Relaxed structures from a DFT study of the gas-phase abstraction BBr3 + SiCl3 → BBr2 + SiBrCl3

They can include metastable forms and fragments. Learned potentials proposed many of the starting structures.

A free molecule (1 Br, 3 Cl and 1 Si atoms, singlet), relaxed in ωB97X-D3(BJ):
5
pbc="F F F"
Cl -1.129 1.225 1.159
Si 0.013 0.027 0.002
Cl 0.198 0.847 -1.833
Cl 1.841 -0.168 0.838
Br -0.924 -1.931 -0.166

The reactants' complex (1 B, 3 Br, 3 Cl and 1 Si atoms, doublet), relaxed in ωB97X-D3(BJ):
8
pbc="F F F"
Br -2.264 -0.647 -0.674
B -1.079 0.432 0.414
Br -0.884 -0.041 2.282
Br -0.853 2.294 -0.073
Cl 0.971 0.014 -2.303
Si 0.84 -0.337 -0.322
Cl 0.93 -2.319 0.033
Cl 2.339 0.605 0.644
